Relaxed structures from a DFT study of Cr on Hf's site in free-standing monolayer 1T-HfS2

They can include metastable forms and reference structures, such as a clean host or a free molecule. Learned potentials proposed many of the starting structures, and made any amorphous part.

A slab (CrHf35S72, charge -1, net moment 3 μB), relaxed in r2SCAN+rVV10:
108
Lattice="21.7999 0 0 -10.8999 18.8793 0 0 0 19" pbc="T T F"
S 1.744 1.007 8.086
S 5.432 1.038 8.057
S 9.079 1.042 8.062
S 12.722 1.042 8.065
S 16.367 1.039 8.063
S 20.053 1.008 8.088
S -0.001 4.193 8.064
S 3.615 4.186 8.057
S 7.265 4.194 8.05
S 10.901 4.193 8.056
S 14.536 4.194 8.056
S 18.183 4.186 8.063
S -1.81 7.338 8.075
S 1.808 7.339 8.072
S 5.442 7.342 8.061
S 9.082 7.344 8.056
S 12.719 7.343 8.058
S 16.358 7.341 8.066
S -3.63 10.49 8.073
S -0.001 10.488 8.076
S 3.629 10.491 8.071
S 7.263 10.496 8.064
S 10.9 10.491 8.055
S 14.537 10.496 8.066
S -5.45 13.643 8.075
S -1.818 13.635 8.076
S 1.818 13.636 8.076
S 5.449 13.644 8.075
S 9.083 13.654 8.062
S 12.717 13.655 8.062
S -7.269 16.782 8.064
S -3.64 16.775 8.072
S 0.001 16.777 8.071
S 3.641 16.777 8.076
S 7.268 16.782 8.066
S 10.899 16.864 8.088
Cr 0 0 9.501
Hf 3.549 0 9.499
Hf 7.236 0 9.498
Hf 10.899 0 9.5
Hf 14.562 0 9.504
Hf 18.247 0.001 9.502
Hf -1.776 3.074 9.502
Hf 1.774 3.075 9.499
Hf 5.425 3.132 9.472
Hf 9.075 3.141 9.488
Hf 12.724 3.141 9.491
Hf 16.373 3.134 9.479
Hf -3.618 6.267 9.503
Hf 0 6.265 9.524
Hf 3.619 6.267 9.497
Hf 7.258 6.289 9.488
Hf 10.9 6.293 9.489
Hf 14.541 6.29 9.493
Hf -5.45 9.44 9.503
Hf -1.818 9.43 9.513
Hf 1.817 9.43 9.511
Hf 5.45 9.44 9.5
Hf 9.083 9.449 9.491
Hf 12.717 9.45 9.492
Hf -7.281 12.612 9.503
Hf -3.642 12.591 9.513
Hf 0 12.586 9.513
Hf 3.642 12.59 9.512
Hf 7.283 12.612 9.501
Hf 10.899 12.615 9.478
Hf -5.476 15.748 9.524
Hf -1.826 15.738 9.511
Hf 1.824 15.738 9.512
Hf 5.472 15.746 9.526
Hf 9.122 15.806 9.502
Hf 12.673 15.803 9.501
S 0.001 2.016 10.914
S 3.632 2.097 10.934
S 7.259 2.103 10.924
S 10.899 2.102 10.93
S 14.54 2.103 10.93
S 18.169 2.097 10.939
S -1.816 5.224 10.942
S 1.818 5.224 10.939
S 5.451 5.235 10.924
S 9.082 5.243 10.925
S 12.717 5.244 10.928
S 16.349 5.235 10.931
S -3.637 8.383 10.94
S 0.001 8.387 10.948
S 3.637 8.382 10.936
S 7.27 8.388 10.93
S 10.899 8.391 10.927
S 14.529 8.388 10.933
S -5.458 11.538 10.94
S -1.819 11.536 10.946
S 1.819 11.536 10.945
S 5.458 11.537 10.938
S 9.091 11.541 10.929
S 12.709 11.541 10.929
S -7.284 14.694 10.941
S -3.636 14.686 10.948
S 0 14.686 10.946
S 3.636 14.685 10.95
S 7.285 14.694 10.942
S 10.9 14.686 10.938
S -5.467 17.842 10.939
S -1.822 17.838 10.936
S 1.82 17.837 10.939
S 5.467 17.841 10.943
S -9.154 17.872 10.914
S 9.154 17.872 10.915

A slab (CrHf35S72, charge -1, net moment 3 μB), relaxed in HSE06:
108
Lattice="21.8967 0 0 -10.9484 18.9631 0 0 0 19" pbc="T T F"
S 7.294 4.211 8.048
S 10.948 4.209 8.045
S 14.602 4.211 8.044
S 9.119 7.376 8.044
S 12.777 7.377 8.043
S 10.948 10.54 8.044
S 1.755 1.013 8.096
S 5.458 1.041 8.065
S 9.119 1.041 8.065
S 12.776 1.041 8.063
S 16.439 1.041 8.06
S 20.143 1.013 8.094
S 0.001 4.216 8.072
S 3.63 4.206 8.065
S 18.267 4.206 8.06
S -1.814 7.374 8.084
S 1.815 7.374 8.086
S 5.461 7.376 8.064
S 16.435 7.377 8.062
S -3.641 10.54 8.083
S 0 10.536 8.095
S 3.641 10.539 8.084
S 7.29 10.544 8.062
S 14.606 10.545 8.062
S -5.469 13.705 8.084
S -1.824 13.695 8.095
S 1.823 13.695 8.094
S 5.469 13.704 8.082
S 9.121 13.716 8.059
S 12.776 13.717 8.06
S -3.655 16.848 8.086
S -0.001 16.847 8.084
S 3.654 16.847 8.082
S -7.297 16.856 8.072
S 7.297 16.856 8.068
S 10.949 16.939 8.094
Cr 0 0 9.5
Hf 3.567 0 9.504
Hf 7.269 0 9.503
Hf 10.948 0 9.502
Hf 14.628 0 9.499
Hf 18.329 0 9.499
Hf -1.783 3.088 9.501
Hf 1.783 3.089 9.504
Hf 5.45 3.146 9.474
Hf 16.446 3.147 9.469
Hf 9.116 3.155 9.478
Hf 12.781 3.155 9.476
Hf -3.634 6.295 9.499
Hf 0 6.293 9.533
Hf 3.634 6.295 9.503
Hf 7.29 6.317 9.478
Hf 10.948 6.321 9.47
Hf 14.606 6.317 9.475
Hf -5.474 9.481 9.5
Hf -1.826 9.472 9.524
Hf 1.825 9.472 9.525
Hf 5.474 9.481 9.501
Hf 9.123 9.491 9.475
Hf 12.774 9.492 9.475
Hf -3.658 12.646 9.525
Hf 0 12.642 9.531
Hf 3.658 12.646 9.524
Hf -7.314 12.668 9.5
Hf 7.314 12.668 9.499
Hf 10.948 12.67 9.468
Hf -5.499 15.817 9.532
Hf -1.833 15.808 9.526
Hf 1.832 15.808 9.524
Hf 5.498 15.816 9.528
Hf -9.166 15.874 9.501
Hf 9.163 15.875 9.499
S -0.001 2.025 10.909
S 3.651 2.108 10.934
S 7.295 2.116 10.92
S 10.949 2.117 10.919
S 14.603 2.115 10.916
S 18.245 2.108 10.93
S -1.828 5.247 10.94
S 1.827 5.247 10.943
S 5.48 5.26 10.92
S 9.125 5.269 10.907
S 12.772 5.269 10.906
S 16.417 5.259 10.916
S -3.658 8.418 10.938
S 3.658 8.419 10.94
S 7.308 8.424 10.917
S 10.949 8.427 10.905
S 14.589 8.423 10.916
S -5.487 11.586 10.938
S 5.487 11.587 10.938
S 9.134 11.589 10.915
S 12.763 11.588 10.915
S 10.947 14.747 10.93
S -7.319 14.756 10.94
S 7.318 14.757 10.938
S -5.491 17.922 10.942
S -1.829 17.921 10.94
S 1.83 17.921 10.938
S 5.49 17.922 10.938
S 9.193 17.95 10.906
S -9.196 17.95 10.908
S 0 8.424 10.957
S -1.829 11.586 10.957
S 1.829 11.587 10.957
S -3.654 14.751 10.957
S 0.001 14.754 10.957
S 3.655 14.752 10.954

A slab (CrHf35S72, charge -2, net moment 4 μB), relaxed in r2SCAN+rVV10:
108
Lattice="21.7999 0 0 -10.8999 18.8793 0 0 0 19" pbc="T T F"
S 7.264 4.193 8.05
S 10.9 4.191 8.048
S 14.539 4.192 8.048
S 9.082 7.343 8.042
S 12.721 7.344 8.048
S 1.748 1.006 8.087
S 5.435 1.037 8.054
S 9.08 1.04 8.057
S 12.721 1.041 8.051
S 16.367 1.037 8.055
S 20.053 1.008 8.086
S 0.001 4.194 8.063
S 3.615 4.185 8.059
S 18.185 4.186 8.055
S -1.808 7.339 8.073
S 1.809 7.339 8.068
S 5.441 7.342 8.061
S 16.359 7.342 8.052
S -3.626 10.491 8.072
S 0 10.487 8.076
S 3.629 10.491 8.071
S 7.262 10.496 8.061
S 10.901 10.492 8.05
S 14.539 10.496 8.058
S -5.447 13.644 8.073
S -1.816 13.635 8.069
S 1.818 13.636 8.076
S 5.449 13.642 8.068
S 9.083 13.656 8.059
S 12.719 13.654 8.055
S -7.266 16.781 8.065
S -3.639 16.774 8.074
S 0.002 16.774 8.073
S 3.64 16.775 8.073
S 7.268 16.781 8.063
S 10.902 16.863 8.088
Cr 0 0 9.5
Hf 7.244 -0.002 9.501
Hf 10.9 0 9.5
Hf 14.556 0.001 9.499
Hf 18.24 0.002 9.498
Hf 1.775 3.074 9.5
Hf 5.429 3.133 9.476
Hf 9.078 3.14 9.487
Hf 12.723 3.142 9.485
Hf 16.368 3.136 9.474
Hf 20.019 3.08 9.498
Hf -3.622 6.271 9.499
Hf -0.001 6.267 9.524
Hf 3.619 6.268 9.5
Hf 7.262 6.289 9.486
Hf 10.902 6.292 9.484
Hf 14.54 6.29 9.485
Hf -5.45 9.439 9.5
Hf -1.819 9.432 9.513
Hf 1.816 9.434 9.513
Hf 5.45 9.439 9.5
Hf 9.084 9.445 9.487
Hf 12.719 9.447 9.487
Hf -7.277 12.607 9.501
Hf -3.64 12.589 9.515
Hf -0.002 12.587 9.516
Hf 3.637 12.589 9.514
Hf 7.281 12.61 9.5
Hf 10.9 12.612 9.476
Hf -5.469 15.744 9.526
Hf -1.823 15.737 9.515
Hf 1.822 15.738 9.513
Hf 5.471 15.746 9.524
Hf -9.119 15.798 9.502
Hf 9.124 15.805 9.5
Hf -7.341 18.877 9.502
S -0.002 2.016 10.913
S 3.632 2.098 10.937
S 7.26 2.104 10.927
S 10.898 2.105 10.928
S 14.539 2.105 10.926
S 18.166 2.098 10.935
S -1.819 5.225 10.945
S 1.817 5.223 10.941
S 5.451 5.237 10.932
S 9.082 5.243 10.924
S 12.716 5.245 10.931
S 16.347 5.235 10.927
S -3.639 8.384 10.942
S -0.001 8.387 10.95
S 3.638 8.383 10.939
S 7.271 8.388 10.928
S 10.9 8.392 10.924
S 14.526 8.388 10.928
S -5.459 11.537 10.948
S 5.459 11.537 10.939
S 9.091 11.54 10.932
S 12.708 11.54 10.927
S -7.285 14.693 10.945
S 7.285 14.694 10.941
S 10.898 14.685 10.937
S -5.468 17.842 10.945
S -1.821 17.838 10.949
S 1.82 17.839 10.943
S 5.465 17.842 10.946
S -9.154 17.871 10.914
S 9.152 17.873 10.912
S -1.821 11.535 10.952
S 1.818 11.536 10.958
S -3.638 14.687 10.952
S 0 14.688 10.952
S 3.637 14.686 10.95

A slab (CrHf35S72, charge -2, net moment 4 μB), relaxed in r2SCAN+rVV10:
108
Lattice="21.7999 0 0 -10.8999 18.8793 0 0 0 19" pbc="T T F"
S 3.616 4.185 8.047
S 7.263 4.194 8.047
S 14.534 4.193 8.05
S 5.443 7.343 8.05
S 12.716 7.344 8.049
S 1.746 1.006 8.081
S 5.432 1.037 8.051
S 9.078 1.041 8.051
S 12.72 1.04 8.058
S 16.365 1.036 8.054
S 20.052 1.004 8.084
S -0.002 4.192 8.053
S 10.899 4.193 8.05
S 18.182 4.184 8.052
S -1.811 7.339 8.059
S 1.808 7.34 8.062
S 9.08 7.345 8.053
S 16.356 7.342 8.058
S -3.632 10.491 8.067
S 0 10.488 8.066
S 3.629 10.492 8.069
S 7.263 10.497 8.063
S 10.898 10.493 8.06
S 14.534 10.496 8.064
S -5.452 13.642 8.069
S -1.819 13.636 8.07
S 1.817 13.635 8.067
S 5.449 13.644 8.077
S 9.081 13.652 8.063
S 12.714 13.655 8.065
S -7.27 16.779 8.063
S -3.641 16.774 8.07
S -0.001 16.774 8.07
S 3.64 16.774 8.073
S 7.267 16.779 8.067
S 10.897 16.859 8.09
Cr 0 0 9.499
Hf 3.559 0.001 9.494
Hf 7.244 0.002 9.495
Hf 10.9 0 9.499
Hf 14.556 -0.002 9.503
Hf 18.24 0 9.501
Hf -1.773 3.074 9.491
Hf 1.784 3.08 9.488
Hf 5.432 3.135 9.469
Hf 9.077 3.142 9.486
Hf 12.721 3.14 9.489
Hf 16.371 3.133 9.473
Hf -3.618 6.267 9.492
Hf 0.003 6.267 9.511
Hf 3.624 6.272 9.49
Hf 7.259 6.29 9.487
Hf 10.897 6.292 9.49
Hf 14.537 6.289 9.488
Hf -5.45 9.44 9.498
Hf -1.815 9.434 9.504
Hf 1.82 9.433 9.504
Hf 5.45 9.44 9.501
Hf 9.08 9.446 9.497
Hf 12.715 9.446 9.494
Hf -7.281 12.612 9.504
Hf -3.636 12.591 9.509
Hf 0.004 12.588 9.509
Hf 3.642 12.589 9.514
Hf 7.277 12.607 9.509
Hf 10.897 12.612 9.487
Hf -5.472 15.748 9.522
Hf -1.821 15.739 9.509
Hf 1.822 15.737 9.514
Hf 5.467 15.744 9.529
Hf 9.115 15.8 9.507
Hf 12.672 15.804 9.504
S 0.002 2.019 10.905
S 3.633 2.1 10.929
S 7.26 2.105 10.925
S 10.902 2.105 10.929
S 14.542 2.105 10.927
S 18.17 2.1 10.932
S -1.814 5.224 10.931
S 1.818 5.226 10.934
S 5.451 5.235 10.923
S 9.083 5.244 10.933
S 12.72 5.243 10.928
S 16.352 5.237 10.927
S -3.635 8.383 10.932
S 0.001 8.386 10.939
S 3.637 8.382 10.938
S 7.272 8.387 10.932
S 10.901 8.391 10.933
S 14.533 8.388 10.93
S -5.456 11.537 10.938
S -1.817 11.535 10.949
S 1.819 11.534 10.947
S 9.092 11.54 10.938
S 12.712 11.54 10.938
S -7.282 14.695 10.943
S -3.634 14.686 10.947
S 0.001 14.687 10.949
S 10.903 14.688 10.943
S -5.465 17.844 10.943
S -1.82 17.839 10.94
S 1.822 17.839 10.948
S 5.469 17.844 10.946
S -9.152 17.876 10.912
S 9.154 17.874 10.915
S 5.457 11.537 10.951
S 3.638 14.687 10.953
S 7.286 14.696 10.951

A slab (CrHf35S72, charge -2, net moment 2 μB), relaxed in HSE06:
108
Lattice="21.8967 0 0 -10.9484 18.9631 0 0 0 19" pbc="T T F"
S 7.297 4.214 8.04
S 14.6 4.213 8.045
S 9.121 7.377 8.049
S 10.948 10.538 8.043
S 1.753 1.012 8.093
S 5.458 1.044 8.059
S 9.119 1.044 8.063
S 12.778 1.044 8.065
S 16.439 1.043 8.066
S 20.142 1.012 8.098
S -0.001 4.215 8.064
S 3.632 4.205 8.06
S 10.949 4.211 8.051
S 18.264 4.205 8.065
S -1.818 7.373 8.077
S 1.817 7.373 8.075
S 5.462 7.376 8.063
S 12.776 7.376 8.052
S 16.433 7.375 8.065
S -3.644 10.538 8.066
S 0 10.537 8.083
S 3.644 10.539 8.065
S 7.293 10.546 8.064
S 14.603 10.544 8.065
S -5.472 13.703 8.076
S -1.823 13.695 8.081
S 1.824 13.695 8.084
S 5.472 13.704 8.077
S 9.123 13.716 8.064
S 12.773 13.715 8.062
S -7.299 16.855 8.062
S -3.655 16.851 8.075
S 0.001 16.85 8.066
S 3.655 16.851 8.079
S 7.297 16.856 8.067
S 10.947 16.938 8.096
Cr 0 0 9.501
Hf 3.572 0 9.497
Hf 7.273 0.001 9.497
Hf 10.949 0 9.5
Hf 14.625 0 9.503
Hf 18.324 0 9.505
Hf -1.785 3.092 9.503
Hf 1.786 3.093 9.499
Hf 5.456 3.152 9.472
Hf 9.117 3.157 9.483
Hf 12.778 3.156 9.486
Hf 16.44 3.151 9.478
Hf -3.635 6.298 9.501
Hf 0.001 6.301 9.525
Hf 3.636 6.299 9.498
Hf 7.292 6.319 9.483
Hf 10.947 6.322 9.484
Hf 14.604 6.319 9.486
Hf -5.474 9.482 9.5
Hf -1.824 9.474 9.515
Hf 1.827 9.475 9.515
Hf 5.474 9.482 9.5
Hf 9.121 9.488 9.485
Hf 12.773 9.49 9.485
Hf -3.655 12.645 9.514
Hf 0.002 12.642 9.516
Hf 3.657 12.644 9.517
Hf -7.312 12.665 9.499
Hf 7.313 12.665 9.501
Hf 10.947 12.663 9.476
Hf -5.492 15.813 9.522
Hf -1.83 15.807 9.514
Hf 1.831 15.806 9.517
Hf 5.49 15.811 9.527
Hf -9.164 15.87 9.5
Hf 9.161 15.872 9.504
S 0.002 2.025 10.906
S 3.652 2.108 10.934
S 7.294 2.113 10.921
S 10.947 2.113 10.933
S 14.603 2.113 10.925
S 18.247 2.109 10.94
S -1.824 5.25 10.939
S 1.827 5.248 10.937
S 5.477 5.26 10.922
S 9.125 5.268 10.916
S 12.771 5.269 10.919
S 16.421 5.261 10.925
S -3.655 8.42 10.936
S 3.656 8.418 10.935
S 7.304 8.425 10.934
S 10.948 8.426 10.917
S 14.593 8.425 10.934
S -5.484 11.588 10.936
S -1.827 11.587 10.948
S 5.486 11.587 10.937
S 9.131 11.59 10.926
S 12.767 11.591 10.923
S 10.95 14.747 10.938
S -7.315 14.758 10.937
S 0 14.752 10.949
S 7.316 14.758 10.94
S -5.49 17.92 10.935
S -1.83 17.92 10.935
S 1.829 17.92 10.937
S 5.49 17.92 10.942
S -9.193 17.951 10.905
S 9.196 17.951 10.909
S 0.001 8.426 10.958
S 1.828 11.587 10.951
S 3.651 14.75 10.96
S -3.651 14.751 10.956

A slab (CrHf35S72, charge +1, net moment 3 μB), relaxed in HSE06:
108
Lattice="21.8967 0 0 -10.9484 18.9631 0 0 0 19" pbc="T T F"
S 3.671 4.197 7.896
S 1.776 0.849 8.009
S 5.49 1.012 8.022
S 7.29 4.184 8.039
S -0.124 4.264 7.974
S 18.13 4.274 8.045
S -1.876 7.406 8.026
S 1.837 7.396 7.985
S 5.466 7.354 8.027
S -3.662 10.544 8.042
S 0.014 10.556 8.023
S 3.67 10.551 8.04
S -1.802 13.702 8.048
S -7.276 16.781 8.03
S 9.149 1.034 8.07
S 12.825 1.047 8.116
S 10.949 4.194 8.082
S 14.594 4.201 8.125
S 9.116 7.351 8.058
S 12.759 7.355 8.082
S 16.372 7.392 8.056
S 7.303 10.527 8.06
S 10.944 10.508 8.065
S 14.586 10.516 8.054
S 12.786 13.638 8.054
S -5.462 13.675 8.051
S 1.861 13.716 8.067
S 5.512 13.731 8.09
S 9.135 13.693 8.093
S -3.625 16.833 8.051
S 10.99 16.758 8.071
S 0.04 16.857 8.08
S 3.715 16.879 8.129
S 16.569 1.025 8.25
S 7.359 16.988 8.224
S 20.486 1.153 8.635
Hf 1.861 3.127 9.143
Hf 5.471 3.107 9.443
Hf 3.645 6.312 9.441
Hf 0.028 6.38 9.381
Hf -1.811 9.522 9.444
Hf -7.326 18.903 9.42
Hf 9.113 3.139 9.494
Hf 12.746 3.16 9.541
Hf -2.026 3.507 9.497
Hf 7.281 6.295 9.471
Hf 10.921 6.312 9.51
Hf 14.555 6.329 9.543
Hf -3.739 6.475 9.495
Hf -5.505 9.535 9.492
Hf 1.838 9.504 9.451
Hf 5.485 9.474 9.474
Hf 9.116 9.461 9.494
Hf 12.757 9.471 9.509
Hf -7.294 12.633 9.493
Hf 3.673 12.641 9.499
Hf 7.332 12.634 9.517
Hf 10.957 12.613 9.503
Hf -3.632 12.651 9.476
Hf 0.021 12.661 9.478
Hf -9.086 15.737 9.497
Hf -5.453 15.78 9.487
Hf -1.803 15.799 9.496
Hf 1.856 15.805 9.522
Cr -10.736 18.592 9.499
Hf -3.659 18.93 9.477
Hf 0.001 18.95 9.519
Hf 14.608 -0.001 9.556
Hf 16.356 3.166 9.615
Hf 5.522 15.778 9.556
Hf 9.188 15.796 9.578
Hf 7.309 18.916 9.861
S -0.295 1.799 10.369
S 1.775 5.129 10.749
S 3.507 2.12 10.777
S 7.251 2.09 10.905
S 5.423 5.224 10.868
S 9.089 5.247 10.924
S -1.82 5.4 10.948
S 0.011 8.426 10.867
S 3.629 8.381 10.878
S 7.279 8.395 10.911
S 10.933 8.412 10.939
S 14.596 8.444 10.943
S -3.64 8.482 10.931
S -5.452 11.589 10.931
S -1.802 11.59 10.905
S 1.84 11.578 10.909
S 5.478 11.557 10.923
S 9.132 11.555 10.94
S 12.786 11.567 10.936
S -7.255 14.706 10.936
S -3.623 14.737 10.923
S 0.023 14.742 10.932
S -9.06 17.823 10.925
S -5.477 17.896 10.901
S -1.82 17.9 10.932
S 10.923 2.097 10.953
S 14.572 2.108 11.01
S 18.264 2.242 11.024
S 12.747 5.268 10.966
S 16.419 5.33 10.965
S 3.678 14.74 10.956
S 7.326 14.712 10.975
S 11.004 14.69 10.964
S 9.324 17.848 10.992
S 1.845 17.906 10.968
S 5.474 17.881 11.104

A slab (CrHf35S72, net moment 4 μB), relaxed in HSE06:
108
Lattice="21.8967 0 0 -10.9484 18.9631 0 0 0 19" pbc="T T F"
S 1.753 0.937 8.047
S 5.474 1.026 8.034
S -0.058 4.236 8.01
S 3.656 4.203 7.979
S 7.301 4.2 8.044
S -1.845 7.381 8.049
S 1.828 7.381 8.027
S 5.473 7.366 8.045
S 0.007 10.541 8.05
S -7.292 16.818 8.044
S 9.136 1.039 8.067
S 12.803 1.043 8.097
S 10.954 4.202 8.075
S 14.6 4.203 8.097
S 18.208 4.218 8.063
S 9.125 7.364 8.063
S 12.772 7.363 8.078
S 16.408 7.371 8.068
S -3.654 10.535 8.059
S 3.661 10.543 8.059
S 7.303 10.536 8.07
S 10.949 10.523 8.069
S 14.596 10.524 8.067
S -5.47 13.686 8.064
S -1.814 13.694 8.063
S 1.844 13.703 8.075
S 5.495 13.717 8.092
S 9.13 13.705 8.088
S 12.778 13.677 8.064
S -3.642 16.839 8.06
S 0.02 16.851 8.078
S 3.685 16.861 8.109
S 7.326 16.91 8.146
S 10.962 16.856 8.092
S 16.496 1.033 8.155
S 20.234 1.026 8.307
Hf 1.819 3.109 9.322
Hf 5.46 3.128 9.447
Hf 0.018 6.333 9.448
Hf 9.115 3.145 9.492
Hf 12.765 3.153 9.52
Hf -1.896 3.283 9.497
Hf 3.645 6.301 9.462
Hf 7.289 6.305 9.481
Hf 10.938 6.315 9.506
Hf 14.584 6.319 9.524
Hf -3.681 6.374 9.499
Hf -5.487 9.504 9.5
Hf -1.817 9.492 9.476
Hf 1.834 9.485 9.48
Hf 5.483 9.477 9.49
Hf 9.122 9.476 9.499
Hf 12.768 9.48 9.507
Hf -3.646 12.645 9.493
Hf 0.01 12.647 9.494
Hf 3.667 12.641 9.508
Hf 10.954 12.643 9.498
Hf -7.305 12.652 9.5
Hf 7.324 12.652 9.518
Hf -9.132 15.816 9.499
Hf -5.479 15.798 9.502
Hf -1.82 15.801 9.501
Hf 1.842 15.802 9.52
Hf 9.176 15.838 9.547
Cr -10.862 18.811 9.498
Hf -7.357 18.934 9.453
Hf -3.671 18.946 9.483
Hf -0.001 18.953 9.511
Hf 3.668 18.957 9.538
Hf 16.402 3.15 9.551
Hf 5.508 15.797 9.553
Hf 7.345 18.941 9.677
S -0.059 1.951 10.689
S 1.805 5.193 10.845
S 3.587 2.11 10.853
S 7.269 2.099 10.908
S 10.935 2.101 10.942
S 5.451 5.238 10.891
S -1.809 5.302 10.935
S 9.107 5.254 10.925
S -3.64 8.438 10.931
S 0.007 8.42 10.903
S 3.642 8.396 10.903
S 7.292 8.408 10.922
S 10.944 8.418 10.937
S 14.6 8.431 10.941
S -5.465 11.584 10.933
S -1.815 11.583 10.922
S 1.832 11.578 10.925
S 5.479 11.57 10.933
S 9.134 11.573 10.94
S 12.779 11.579 10.936
S -7.286 14.735 10.935
S -3.64 14.742 10.931
S 0.007 14.742 10.937
S -9.133 17.898 10.906
S -5.487 17.909 10.912
S -1.829 17.906 10.93
S 14.591 2.106 10.973
S 18.258 2.168 10.988
S 12.764 5.263 10.95
S 16.428 5.288 10.95
S 3.659 14.74 10.956
S 7.322 14.735 10.966
S 10.977 14.724 10.955
S 1.832 17.906 10.955
S 5.48 17.898 11.021
S 9.26 17.913 10.951

A slab (CrHf35S72, charge +2, net moment 2 μB), relaxed in rev-vdW-DF2:
108
Lattice="21.7761 0 0 -10.888 18.8586 0 0 0 19" pbc="T T F"
S 3.669 4.173 7.846
S -0.137 4.216 7.923
S 1.829 7.352 7.927
S 1.734 0.807 7.958
S 5.477 1.019 7.97
S 7.265 4.167 8.03
S 5.453 7.315 8.001
S -1.885 7.355 7.985
S -3.663 10.482 8.011
S 0.006 10.5 7.972
S 3.658 10.497 8.003
S -5.457 13.6 8.023
S -1.798 13.636 8.004
S 1.853 13.65 8.033
S 12.681 13.592 8.044
S -7.265 16.671 7.993
S -3.604 16.756 8.012
S 9.108 1.041 8.064
S 12.767 1.052 8.133
S 10.902 4.179 8.104
S 18.029 4.224 8.056
S 9.079 7.316 8.07
S 12.692 7.32 8.112
S 16.269 7.347 8.061
S 7.275 10.475 8.055
S 10.887 10.46 8.087
S 14.483 10.471 8.056
S 9.09 13.642 8.119
S 5.491 13.667 8.079
S 10.886 16.729 8.08
S 0.043 16.779 8.06
S 3.703 16.8 8.127
S 14.524 4.176 8.159
S 7.345 16.897 8.246
S 16.49 1.017 8.279
S 20.364 1.065 8.635
Hf 1.852 3.123 9.096
Hf 0.024 6.341 9.327
Hf -7.259 18.827 9.329
Hf 5.447 3.105 9.432
Hf 3.625 6.282 9.405
Hf 1.823 9.448 9.411
Hf -1.801 9.47 9.411
Hf -3.607 12.588 9.442
Hf 0.02 12.589 9.445
Hf -5.404 15.711 9.449
Hf 9.069 3.127 9.518
Hf -1.991 3.448 9.498
Hf 7.242 6.264 9.483
Hf -3.707 6.42 9.499
Hf 5.45 9.423 9.467
Hf 9.06 9.403 9.522
Hf -5.466 9.467 9.5
Hf -7.24 12.539 9.499
Hf 10.871 12.536 9.55
Hf 3.645 12.567 9.482
Hf 7.279 12.559 9.524
Hf -9.008 15.603 9.499
Hf -1.786 15.714 9.477
Hf 1.842 15.718 9.517
Cr -10.642 18.431 9.498
Hf -3.628 18.834 9.475
Hf 0.002 18.85 9.533
Hf 14.523 0.002 9.595
Hf 12.681 3.145 9.589
Hf 10.863 6.277 9.555
Hf 14.475 6.294 9.589
Hf 12.678 9.418 9.558
Hf 5.475 15.694 9.568
Hf 16.273 3.15 9.672
Hf 9.101 15.7 9.669
Hf 7.257 18.816 9.904
S -0.218 1.755 10.362
S 1.762 5.086 10.72
S 3.469 2.087 10.754
S 0.009 8.368 10.841
S 7.194 2.078 10.92
S 5.375 5.193 10.873
S -1.785 5.356 10.941
S 3.593 8.328 10.867
S -3.609 8.442 10.938
S 7.223 8.352 10.94
S -1.798 11.527 10.888
S 1.818 11.507 10.896
S 5.432 11.491 10.936
S -5.423 11.551 10.943
S -3.615 14.661 10.912
S 0.013 14.653 10.93
S -9.043 17.795 10.917
S -5.472 17.807 10.88
S -1.821 17.795 10.944
S 10.856 2.08 10.997
S 9.028 5.22 10.967
S 12.68 5.244 11.028
S 16.349 5.309 11.014
S 10.866 8.375 10.996
S 14.529 8.413 10.989
S 9.067 11.499 10.987
S 12.726 11.526 10.976
S 7.267 14.625 11.029
S 10.97 14.627 11.006
S -7.224 14.673 10.954
S 3.647 14.65 10.97
S 1.826 17.794 10.999
S 9.322 17.761 11.041
S 14.495 2.092 11.073
S 18.194 2.227 11.075
S 5.44 17.767 11.154
